Relaxed structures: W3Ti on amorphous HfO2

The learned potential PET-MAD made the oxide and the electrode by melting and quenching. DFT then relaxed the atoms toward forces of 0.1 eV/Å.

A periodic stack of oxide and electrode (Hf42O84Ti19W56), relaxed in r2SCAN:
201
Lattice="10.5 0 0 0 10.5 0 0 0 26.6613" pbc="T T T"
Hf 2.034 0.737 0.25
Hf 2.398 3.972 0.161
Hf 6.223 3.328 0.266
Hf 7.755 0.443 0.462
Hf 10.377 8.212 0.539
O 8.059 4.402 0.748
O 9.675 6.444 1.143
O 9.37 1.608 1.161
O 0.923 9.891 1.19
O 0.306 3.724 1.322
O 8.755 9.258 1.286
O 6.392 1.648 1.492
O 6.231 9.473 1.499
O 3.515 9.824 1.485
O 2.511 2.191 1.594
O 2.388 5.276 1.603
O 7.065 6.785 1.645
O 5.929 4.038 2.132
O 0.963 7.678 2.361
Hf 0.655 5.572 2.512
Hf 7.612 5.111 2.724
Hf 7.713 8.371 2.845
Hf 9.945 2.597 2.88
Hf 1.761 9.329 3.033
Hf 4.96 9.9 3.045
O 9.441 4.554 3.195
O 0.919 0.822 3.524
O 4.222 1.157 3.461
Hf 5.982 2.408 3.496
O 8.036 2.463 3.636
O 1.237 3.763 3.638
Hf 2.65 2.345 3.687
O 6.51 0.431 3.922
O 8.183 6.75 3.955
O 3.492 8.838 4.036
O 4.208 3.553 4.129
O 6.076 8.505 4.072
O 8.77 9.58 4.32
O 6.85 4.423 4.626
O 0.842 6.002 4.698
O 0.867 9.05 4.88
O 10.026 2.424 5.138
Hf 10.26 0.285 5.235
O 5.331 6.245 5.497
Hf 7.132 9.98 5.609
O 2.07 2.24 5.67
Hf 0.738 4.109 5.675
Hf 4.59 8.072 5.744
O 6.027 2.374 5.838
Hf 7.456 6.132 5.814
Hf 8.078 2.965 5.915
Hf 4.824 4.34 5.87
O 9.159 4.744 5.968
Hf 0.91 7.396 6.093
O 5.141 9.987 6.211
O 8.486 0.824 6.302
O 7.096 8.079 6.303
O 2.821 7.473 6.411
O 2.811 4.527 6.566
O 0.346 0.185 7.148
Ti 2.721 2.649 7.436
W 5.787 2.417 7.918
W 9.226 5.133 8.041
Ti 9.127 0.177 8.238
W 4.756 10.149 8.194
W 7.851 7.967 8.29
W 1.345 5.034 8.371
W 6.48 4.997 8.382
W 2.909 7.965 8.532
W 1.781 10.334 8.521
W 3.894 4.712 8.856
Ti 10.29 7.346 8.962
W 8.073 2.912 9.207
W 5.55 7.816 9.231
W 0.683 2.176 9.445
W 3.797 1.536 9.609
W 6.603 0.475 9.93
W 7.928 5.944 10.325
W 10.285 4.431 10.435
W 0.537 9.367 10.463
Ti 5.686 3.617 10.567
Ti 1.945 6.659 10.602
W 8.305 8.898 10.721
W 3.555 9.211 10.818
Ti 2.73 3.544 10.924
W 4.585 6.136 10.93
W 9.249 1.241 10.993
W 1.997 0.734 11.655
W 9.959 7.059 11.87
W 4.906 1.505 11.951
Ti 5.933 8.506 12.036
W 7.601 3.152 12.164
W 0.505 2.734 12.488
W 1.826 5.1 12.738
W 7.342 0.126 12.79
Ti 6.79 6.01 12.752
W 9.823 9.92 12.939
W 1.575 8.618 12.977
W 4.792 4.247 13.203
W 9.358 4.907 13.186
W 3.72 7.127 13.228
W 3.9 10.101 13.388
W 3.025 2.524 13.867
Ti 8.949 2.015 14.015
W 8.504 7.871 14.157
W 6.057 1.736 14.426
W 0.688 6.599 14.456
W 1.305 0.576 14.641
Ti 7.198 4.305 14.796
W 5.942 9.294 14.882
W 0.325 3.753 15.193
W 3.043 5.149 15.16
Ti 5.547 6.609 15.386
W 8.368 0.017 15.63
Ti 2.903 8.215 15.672
W 3.847 0.645 15.756
W 0.03 8.748 15.877
W 8.989 5.951 16.074
W 4.96 3.443 16.192
W 7.841 2.694 16.636
W 10.303 1.321 16.696
Ti 2.205 2.895 16.731
W 1.231 5.917 16.926
Ti 7.586 8.355 16.98
W 6.062 0.605 17.074
W 3.895 5.852 17.408
Ti 1.97 10.364 17.392
Ti 6.795 5.164 17.592
Ti 9.753 4.001 17.994
Ti 4.482 9.127 18.114
W 3.989 1.575 18.154
W 9.687 7.345 18.294
W 1.875 7.916 18.38
Ti 8.112 0.941 18.502
W 10.147 9.815 18.473
O 6.912 5.011 19.433
O 9.624 3.628 19.996
O 3.566 1.396 20.134
O 9.06 7.442 20.209
O 7.713 1.213 20.414
Hf 7.071 6.862 20.358
O 4.247 9.586 20.444
O 2.207 8.128 20.539
Hf 2.176 10.327 20.46
Hf 7.594 3.458 20.608
O 5.101 6.729 20.63
O 0.08 9.74 20.553
O 6.802 9.043 20.666
O 0.588 5.857 20.787
Hf 5.771 0.425 21.015
O 5.681 2.705 21.025
Hf 8.621 9.947 21.233
Hf 0.709 4.022 21.307
Hf 0.29 7.686 21.312
O 2.755 4.335 21.414
Hf 3.754 2.614 21.676
O 7.532 5.352 21.731
Hf 4.174 7.963 21.682
O 1.519 1.941 21.763
O 8.125 3.089 22.555
O 8.809 8.384 22.578
O 7.099 0.049 22.749
O 9.617 0.571 22.695
O 4.552 0.935 22.657
O 1.996 9.852 22.656
O 0.789 4.706 23.204
O 3.187 7.014 23.228
O 5.47 8.304 23.234
O 5.005 5.128 23.28
O 0.659 7.428 23.282
Hf 7.008 4.639 23.55
Hf 2.881 4.942 23.477
Hf 0.786 1.064 23.563
O 3.23 2.918 23.697
Hf 8.058 1.514 23.96
Hf 7.476 8.68 24.03
O 7.091 6.604 24.142
O 6.251 2.744 24.209
Hf 2.006 8.61 24.36
O 9.892 2.255 24.478
Hf 4.598 1.669 24.636
Hf 10.399 6.094 24.655
Hf 4.96 6.707 24.709
O 8.732 4.852 24.95
O 0.949 10.185 25.094
O 8.264 10.237 25.191
O 3.28 5.316 25.373
O 3.426 0.217 25.538
O 9.031 7.584 25.487
O 3.681 8.148 25.502
O 5.909 0.415 25.754
O 0.701 4.753 25.82
O 1.078 7.446 25.769
O 1.35 2.292 25.92
O 6.035 5.181 25.868
O 6.235 8.006 25.902
O 7.837 2.254 25.983
O 4.299 2.913 26.3
Hf 9.732 3.264 26.299
Hf 7.686 6.3 26.395
Hf 4.842 9.429 26.543

A periodic stack of oxide and electrode (Hf42O84Ti19W56), relaxed in r2SCAN:
201
Lattice="10.5 0 0 0 10.5 0 0 0 26.3125" pbc="T T T"
O 9.439 0.586 0.142
O 6.594 1.145 0.101
O 3.711 3.994 0.148
O 5.935 5.271 0.06
Hf 2.67 2.247 0.338
O 1.231 6.287 0.531
O 8.11 3.792 0.593
Hf 6.199 3.201 0.781
O 3.923 8.979 1.026
Hf 5.058 0.203 1.068
O 3.682 6.486 1.135
O 9.455 5.855 1.273
Hf 5.486 7.356 1.308
O 9.146 8.666 1.307
O 1.261 8.848 1.292
O 6.566 9.299 1.401
O 2.095 0.818 1.733
O 4.483 2.151 1.684
Hf 10.091 4.021 1.793
Hf 10.313 10.361 1.802
O 1.792 3.501 1.974
O 7.272 6.605 2.096
Hf 3.542 4.707 2.234
Hf 0.159 7.196 2.239
O 10.176 1.959 2.371
O 5.554 4.518 2.429
O 6.775 2.071 2.69
O 8.588 0.019 2.896
O 4.743 0.013 3.049
Hf 7.68 8.59 3.079
Hf 2.763 9.559 3.064
O 5.339 7.786 3.221
O 8.585 3.879 3.271
O 0.307 5.387 3.349
Hf 1.592 2.03 3.482
O 1.791 7.771 3.474
O 0.809 10.341 3.645
Hf 7.114 5.203 3.73
Hf 8.526 1.805 3.82
O 9.561 8.125 3.762
Hf 5.123 1.863 3.865
O 3.486 3.186 3.864
O 3.306 5.668 3.933
O 2.962 0.831 4.329
O 6.815 9.563 4.623
O 0.266 2.854 4.714
O 7.169 6.977 4.771
O 3.52 8.779 4.949
O 5.956 4.155 4.986
O 6.957 1.828 5.266
Hf 2.452 6.956 5.252
Hf 5.458 8.163 5.276
Hf 10.467 4.718 5.362
Hf 10.296 9.345 5.389
O 9.211 0.606 5.459
Hf 4.028 4.266 5.621
O 8.433 5 5.585
O 0.435 7.012 5.774
O 2.007 4.793 5.976
O 4.394 6.349 5.995
O 4.394 2.191 6.098
O 1.584 9.905 6.134
Hf 3.461 0.346 6.235
Hf 7.326 0.1 6.42
O 8.553 8.797 6.44
O 5.232 9.951 6.571
Ti 7.365 3.547 6.71
Hf 8.068 6.7 6.815
O 6.231 7.643 7.208
Ti 4.922 6.175 7.93
W 0.476 6.912 7.861
W 9.609 1.734 8.038
Ti 1.773 4.625 7.974
Ti 1.462 9.63 8
Ti 5.362 2.667 8.306
W 9.32 9.224 8.353
W 9.608 4.416 8.52
Ti 4.752 9.645 8.625
W 7.062 4.989 9.118
Ti 2.632 1.45 9.165
W 2.7 7.226 9.194
W 6.811 8.051 9.213
W 7.229 0.392 9.262
W 9.028 6.823 9.724
W 0.204 0.57 10.131
Ti 8.053 2.615 10.118
W 0.593 3.126 10.201
Ti 3.469 4.047 10.158
W 0.602 8.438 10.316
W 4.933 1.376 10.535
W 1.002 5.721 10.58
W 4.843 6.956 10.575
W 2.984 9.708 10.736
Ti 8.599 9.463 11.061
Ti 5.915 4.053 11.284
W 5.865 9.284 11.364
W 9.274 4.67 11.799
Ti 7.091 6.71 11.893
W 2.301 1.303 12.062
W 6.877 1.151 12.348
W 9.749 7.371 12.346
W 9.803 1.996 12.352
W 3.58 5.565 12.393
W 2.179 7.863 12.436
W 1.624 3.649 12.519
Ti 0.178 9.968 12.952
W 4.532 2.831 13.079
W 4.628 0.006 13.184
W 7.362 3.547 13.385
W 0.912 5.874 13.578
W 8.063 9.182 13.649
W 5.689 8.097 14.033
W 5.418 5.394 14.216
W 8.253 6.185 14.305
W 10.041 3.893 14.534
Ti 2.348 9.728 14.57
W 8.849 1.253 14.708
W 1.131 1.706 14.668
W 3.264 7.069 14.823
W 2.721 4.216 14.852
W 0.145 7.901 14.98
W 6.283 0.926 15.206
W 3.704 1.449 15.196
W 5.248 3.506 15.993
W 7.833 3.481 15.995
W 8.049 8.68 16.188
W 4.601 9.438 16.214
W 0.058 10.26 16.178
W 1.164 5.745 16.449
Ti 6.324 6.569 16.399
W 8.984 5.728 16.786
W 2.245 8.422 16.941
W 0.067 2.734 16.968
Ti 3.784 5.763 17.049
W 2.729 3.14 17.141
W 8.261 0.895 17.25
W 2.377 0.528 17.387
W 5.685 1.506 17.714
Ti 10.341 7.828 17.804
W 6.545 9.492 17.976
Ti 6.492 4.393 18.202
W 8.827 3.099 18.688
Ti 0.313 5.076 18.689
O 6.207 2.798 19.357
O 2.185 0.84 19.508
Hf 8.033 6.649 19.527
O 10.282 7.007 19.61
O 7 8.42 19.711
Hf 0.886 2.411 19.886
O 6.377 5.456 20.005
O 5.081 10.471 20.192
O 9.427 2.317 20.517
O 1.256 4.448 20.453
O 3.87 2.985 20.797
Hf 3.56 0.906 20.98
Hf 5.72 3.89 21.025
Hf 6.503 9.575 21.334
O 8.889 5.929 21.391
Hf 0.515 6.373 21.404
O 8.503 10.328 21.471
O 1.759 2.16 21.935
O 2.542 6.337 21.855
O 2.632 9.788 22.027
O 7.344 3.543 22.099
Hf 2.599 4.081 22.128
Hf 8.335 1.717 22.236
O 6.389 1.014 22.302
O 0.436 8.09 22.374
O 5.025 8.479 22.448
O 4.603 4.567 22.64
O 7.609 8.254 22.567
O 0.357 5.078 22.958
Hf 3.041 7.965 22.994
Hf 9.454 9.237 22.953
O 3.986 1.268 23.126
Hf 8.615 4.916 23.075
O 0.04 0.445 23.44
O 9.361 3.056 23.505
Hf 2.214 0.471 23.681
O 6.935 5.747 23.967
Hf 6.262 7.727 23.981
O 8.073 0.96 24.23
O 2.583 4.251 24.185
Hf 5.736 1.154 24.307
O 1.862 6.946 24.507
O 4.404 6.923 24.502
O 2.619 9.261 24.635
Hf 4.647 4.807 24.705
O 9.019 8.776 24.783
O 6.115 9.672 24.807
O 5.788 3.102 24.939
O 9.363 5.674 24.871
Hf 9.945 1.826 24.969
Hf 0.885 5.263 24.987
O 1.45 1.521 25.232
O 4.009 0.993 25.724
O 6.933 7.612 25.965
O 0.247 3.541 26.108
Hf 7.876 9.733 26.053
Hf 7.925 5.826 26.287
Hf 2.476 7.809 26.272

A periodic stack of oxide and electrode (Hf42O84Ti19W56), relaxed in r2SCAN:
201
Lattice="10.5 0 0 0 10.5 0 0 0 25.9649" pbc="T T T"
O 2.824 4.155 0.042
Hf 0.721 3.751 0.087
O 0.362 5.729 0.147
O 4.351 9.396 0.184
O 9.253 0.974 0.32
O 7.055 9.147 0.274
Hf 4.308 5.51 0.528
O 9.328 7.795 0.506
Hf 7.662 3.621 0.603
O 7.977 5.552 0.659
O 2.885 7.051 0.747
O 5.294 1.446 1.089
Hf 3.472 2.587 1.325
Hf 0.793 7.402 1.371
Hf 7.455 7.405 1.438
O 9.717 3.332 1.533
O 5.437 7.012 1.476
O 0.628 0.593 1.964
O 1.64 3.126 1.996
Hf 4.076 8.461 2.147
O 2.158 8.984 2.14
O 4.312 4.372 2.188
Hf 9.258 1.414 2.37
O 7.407 2.73 2.379
O 0.775 5.921 2.795
O 7.668 0.277 2.879
O 4.942 10.014 3.032
Hf 5.919 1.399 3.098
O 0.059 8.285 3.21
O 3.952 2.117 3.27
O 7.528 5.576 3.26
O 7.461 8.158 3.264
Hf 1.14 9.993 3.565
Hf 0.834 3.865 3.71
O 9.508 2.582 4.034
O 3.786 7.95 4.113
O 9.828 0.131 4.235
Hf 4.231 4.027 4.193
Hf 8 3.956 4.334
O 6.085 3.063 4.507
O 2.441 4.822 4.515
Hf 0.058 6.771 4.58
Hf 7.914 9.703 4.643
O 9.876 4.923 4.721
O 5.052 5.783 4.771
Hf 6.889 6.755 4.843
O 2.59 10.462 4.788
O 6.209 0.562 5.016
O 1.201 2.371 5.071
Hf 4.45 9.742 5.103
O 8.901 7.718 5.389
O 6.279 8.628 5.545
Hf 3.517 6.663 5.839
O 7.44 5.115 5.87
O 1.469 6.941 5.95
Hf 9.877 1.562 6.029
O 3.95 3.158 6.086
O 8.049 2.622 6.22
O 8.573 10.445 6.439
Hf 5.829 2.134 6.529
Hf 2.384 1.686 6.601
O 4.248 0.669 6.66
O 3.937 8.473 6.679
O 0.831 0.365 6.833
W 9.082 7.536 7.51
Ti 5.933 8.12 7.52
W 7.115 5.776 7.757
Ti 1.575 6.195 7.928
Ti 8.307 3.389 8.008
W 3.46 4.196 7.963
Ti 8.428 10.016 8.334
W 0.61 3.231 8.672
W 3.129 8.379 8.676
W 4.19 0.653 8.758
W 0.842 0.302 8.927
W 5.644 3.512 9.03
Ti 9.787 5.52 9.13
W 4.735 6.268 9.129
W 6.665 1.261 9.381
W 0.481 8.081 9.569
W 7.795 7.696 9.658
W 2.764 2.524 9.87
W 5.295 9.185 9.922
W 9.279 1.718 9.973
W 7.368 5.118 10.407
Ti 1.748 5.164 10.622
Ti 2.499 10.028 10.984
Ti 4.753 4.519 11.235
W 3.231 7.399 11.201
W 9.952 9.782 11.183
W 7.343 10.191 11.295
Ti 4.796 1.452 11.464
W 0.904 1.85 11.553
W 9.265 6.54 11.623
W 6.144 7.252 11.612
W 7.223 2.733 11.761
W 9.733 3.967 12.028
W 0.748 7.948 12.495
W 4.991 9.455 12.627
W 2.609 3.624 12.698
Ti 9.214 1.215 12.873
Ti 7.111 5.482 13.207
W 8.137 8.521 13.167
W 2.806 1.086 13.307
W 4.292 5.913 13.354
W 5.347 3.103 13.685
W 1.677 5.842 13.684
W 6.971 0.714 13.897
W 0.557 10.309 13.931
W 2.894 8.813 13.971
W 8.139 3.394 14.355
W 9.703 5.95 14.372
W 0.47 3.006 14.471
W 5.707 7.972 14.671
W 4.68 0.513 14.901
W 3.212 3.608 15.281
W 9.108 9.142 15.469
W 5.688 4.962 15.556
W 1.111 7.954 15.597
W 3.449 6.52 15.73
W 9.219 1.441 15.82
W 2.092 0.787 15.877
W 7.776 6.601 15.971
W 1.207 5.083 16.329
W 6.322 2.342 16.387
Ti 6.542 9.829 16.375
W 8.916 4.187 16.658
W 3.72 9.179 16.748
W 5.55 7.019 17.33
Ti 0.233 10.152 17.344
Ti 0.775 2.637 17.364
Ti 10.169 6.944 17.411
W 4.17 1.174 17.572
Ti 3.942 4.249 17.79
W 6.58 4.331 18.009
Ti 2.58 7.091 18.096
Ti 7.852 0.855 18.171
Ti 7.904 8.419 18.323
W 5.215 9.117 18.877
O 0.755 7.048 19.096
O 0.795 0.147 19.164
O 3.757 2.477 19.262
O 1.033 2.926 19.331
O 3.157 5.478 19.346
Hf 1.073 4.979 19.44
O 6.254 3.893 20.012
Hf 5.084 6.152 20.015
Hf 0.164 8.884 19.981
O 7.537 1.244 20.073
Hf 2.101 1.383 20.124
O 8.68 7.962 20.051
Hf 5.493 1.728 20.297
O 4.399 8.069 20.462
O 9.632 4.837 20.723
Hf 7.734 9.834 20.872
O 5.73 10.246 21.09
O 1.899 9.502 21.21
O 6.921 6.11 21.299
O 1.709 4.835 21.467
O 0.328 7.461 21.527
O 3.628 1.136 21.632
O 9.712 9.804 21.625
Hf 7.456 4.047 21.704
Hf 8.957 6.854 21.762
Hf 3.892 9.553 21.789
O 1.3 2.096 21.988
O 4.373 5.918 22.001
O 6.15 2.513 22.172
Hf 0.089 3.807 22.291
O 8.884 2.616 22.523
O 7.494 8.276 22.541
O 8.954 5.211 23.004
Hf 0.709 8.906 22.954
Hf 2.737 5.423 23.068
Hf 5.933 6.803 23.135
O 6.449 4.738 23.352
O 2.095 7.351 23.43
O 4.734 8.579 23.389
O 3.561 3.489 23.487
Hf 2.613 1.647 23.575
O 2.436 10.05 23.671
O 9.723 7.562 23.755
O 0.993 4.531 23.932
O 7.389 0.073 24.029
Hf 5.489 3.099 24.003
O 4.623 1.198 24.241
Hf 8.883 1.564 24.277
O 9.981 10.154 24.25
O 0.571 1.985 24.599
O 4.285 6.35 24.579
Hf 8.257 8.849 24.554
O 7.3 6.989 24.71
Hf 3.215 8.241 24.9
Hf 9.174 5.9 24.955
O 7.079 2.191 25.133
O 9.162 3.74 25.119
Hf 5.811 0.214 25.549
O 1.297 8.821 25.646
Hf 0.77 0.27 25.901
O 2.505 1.368 25.91
O 5.667 4.111 25.868

A periodic stack of oxide and electrode (Hf42O84Ti19W56), relaxed in r2SCAN:
201
Lattice="10.5 0 0 0 10.5 0 0 0 26.1442" pbc="T T T"
Hf 8.441 9.473 0.085
O 9.38 0.801 0.229
Hf 8.126 4.62 0.323
Hf 5.477 6.881 0.407
Hf 0.62 1.878 0.503
O 6.723 8.553 0.551
O 6.824 0.692 0.753
O 9.89 8.102 0.813
O 4.306 0.175 0.851
O 4.242 3.017 1.049
O 2.073 7.987 1.049
O 1.469 5.373 1.074
O 1.643 0.283 1.175
O 4.029 5.544 1.407
O 6.867 5.861 1.446
O 9.368 5.25 1.794
O 9.974 2.735 1.856
O 7.442 3.393 1.9
O 4.6 7.956 1.912
Hf 8.255 1.533 2.085
Hf 5.749 9.763 2.091
O 1.825 2.676 2.203
O 8.525 9.727 2.224
Hf 2.899 6.821 2.521
Hf 0.443 4.362 2.764
Hf 9.99 8.389 2.925
Hf 3.974 3.637 2.969
Hf 2.216 0.773 3.213
O 6.584 0.883 3.206
Hf 7.657 5.21 3.293
O 2.519 4.912 3.422
O 3.84 10.097 3.378
O 0.933 6.761 3.465
O 8.701 7.005 3.634
O 1.034 9.641 3.666
O 5.494 4.676 3.796
O 9.156 1.126 3.878
O 6.249 8.985 3.957
O 9.124 4.053 4.077
O 3.446 2.225 4.243
O 3.514 7.006 4.496
Hf 7.513 0.004 4.772
O 9.463 9.023 4.914
O 1.157 1.306 5.041
O 0.904 3.926 5.026
Hf 4.514 9.217 5.098
O 7.138 5.997 5.219
Hf 9.579 2.489 5.332
Hf 1.779 5.861 5.297
O 7.568 2.05 5.531
Hf 5.135 5.744 5.585
O 5.611 0.25 5.828
Hf 8.634 7.293 5.769
Hf 0.645 9.956 5.832
O 3.343 4.602 5.98
O 10.388 6.281 5.989
O 2.648 9.344 6.052
Hf 2.206 2.71 6.226
O 5.143 7.678 6.261
O 9.525 0.64 6.498
O 7.494 8.923 6.489
Hf 5.967 2.1 6.742
O 5.825 4.175 6.762
O 3.97 2.314 7.19
Ti 10.378 5.529 7.81
Ti 6.25 7.844 7.806
Ti 8.537 9.998 7.775
Ti 3.83 4.355 8.043
Ti 2.922 8.858 7.957
Ti 7.007 4.808 8.211
W 10.316 1.712 8.26
W 2.391 6.46 8.92
Ti 5.768 10.146 8.927
W 0.059 8.88 8.978
W 1.806 0.362 9.11
Ti 4.133 1.667 9.139
W 7.292 1.87 9.216
W 8.511 7.049 9.161
W 1.459 3.535 9.31
W 5.22 6.221 9.565
W 9.097 3.677 9.692
W 0.094 6.052 10.344
W 8.374 10.381 10.414
W 4.243 8.372 10.594
Ti 5.616 3.663 10.729
W 1.665 8.237 10.905
W 6.811 8.255 10.976
Ti 0.393 0.836 11.065
W 2.745 5.339 11.135
W 5.667 0.559 11.262
W 2.994 2.516 11.28
W 8.067 5.514 11.36
W 9.458 8.475 11.681
W 7.852 2.407 11.916
W 0.185 3.704 11.871
Ti 3.149 10.39 11.908
W 5.246 6.245 12.132
Ti 0.161 6.579 13.034
W 1.112 9.461 13.242
W 7.489 10.113 13.191
W 9.661 1.144 13.427
W 4.9 1.71 13.373
W 6.38 4.218 13.378
Ti 3.02 7.472 13.371
W 5.264 8.944 13.375
W 3.613 4.269 13.458
W 7.647 6.95 13.495
W 1.842 1.812 13.566
W 9.024 4.343 13.818
Ti 1.072 4.431 14.459
W 9.503 8.749 14.501
W 7.443 2.236 14.665
W 5.259 6.323 14.748
W 3.216 10.276 14.909
W 5.808 0.263 15.545
W 0.652 0.254 15.582
Ti 1.412 7.835 15.729
W 7.186 8.133 15.795
Ti 5.109 3.403 15.859
W 3.064 5.559 15.857
W 8.592 0.224 16.032
W 7.326 5.019 16.013
W 9.568 6.22 15.961
W 2.512 2.455 16.103
W 9.757 2.987 16.073
W 4.333 8.439 16.391
W 1.011 4.851 17.191
W 7.264 2.124 17.315
W 9.877 8.764 17.329
W 5.097 6.175 17.413
W 4.428 0.985 17.648
W 2.258 9.947 17.557
W 6.869 9.671 17.741
Ti 0.387 1.388 17.969
Ti 3.46 3.842 18.079
W 9.008 4.393 18.084
W 2.477 6.988 18.071
Ti 8.007 7.045 18.295
W 6.274 4.11 18.506
O 9.815 7.878 19.31
O 2.465 8.7 19.356
Hf 4.584 8.906 19.387
O 6.749 8.537 19.588
O 0.647 1.885 19.837
O 4.579 0.432 19.905
O 7.432 5.818 19.926
O 3.06 3.561 19.966
Hf 0.558 9.462 20.006
Hf 2.736 1.574 20.139
O 9.662 4.554 20.149
O 1.815 6.085 20.282
O 6.038 3.597 20.437
Hf 3.66 5.431 20.599
O 4.714 7.224 20.703
Hf 10.403 6.454 20.751
O 8.158 2.001 20.851
Hf 5.988 1.594 21.063
Hf 7.943 4.034 21.147
Hf 6.685 7.21 21.134
O 9.506 10.253 21.059
O 1.623 0.249 21.535
Hf 10.104 1.691 21.574
O 0.87 8.137 21.651
O 8.688 7.666 21.787
O 4.001 1.841 21.886
O 6.58 10.38 21.994
O 4.393 4.98 22.379
O 7.157 5.456 22.479
O 3.853 9.152 22.561
O 1.264 2.785 22.708
O 10.095 5.697 22.682
Hf 8.387 9.61 22.677
O 9.191 3.265 22.769
O 6.618 2.744 22.872
Hf 1.964 9.217 22.925
O 6.694 8.008 23.165
O 9.544 0.734 23.338
Hf 2.962 1.939 23.6
Hf 8.48 6.644 23.703
Hf 5.685 4.536 23.781
Hf 5.401 9.494 23.752
Hf 0.297 4.166 23.95
Hf 8.146 2.026 24.171
O 7.373 -0.001 24.439
O 2.15 0.239 24.429
O 4.688 0.796 24.409
O 9.039 8.473 24.397
O 4.181 3.231 24.59
O 1.74 5.45 24.664
O 1.583 8.281 24.713
O 7.078 5.782 25.004
O 4.556 5.67 25.123
O 9.634 5.748 25.211
O 1.74 2.927 25.312
O 9.538 3.173 25.292
O 4.464 8.527 25.269
O 6.833 3.119 25.406
Hf 3.102 4.535 25.948
Hf 0.737 6.892 25.95
Hf 5.302 1.756 26.065
Hf 2.821 9.519 26.084
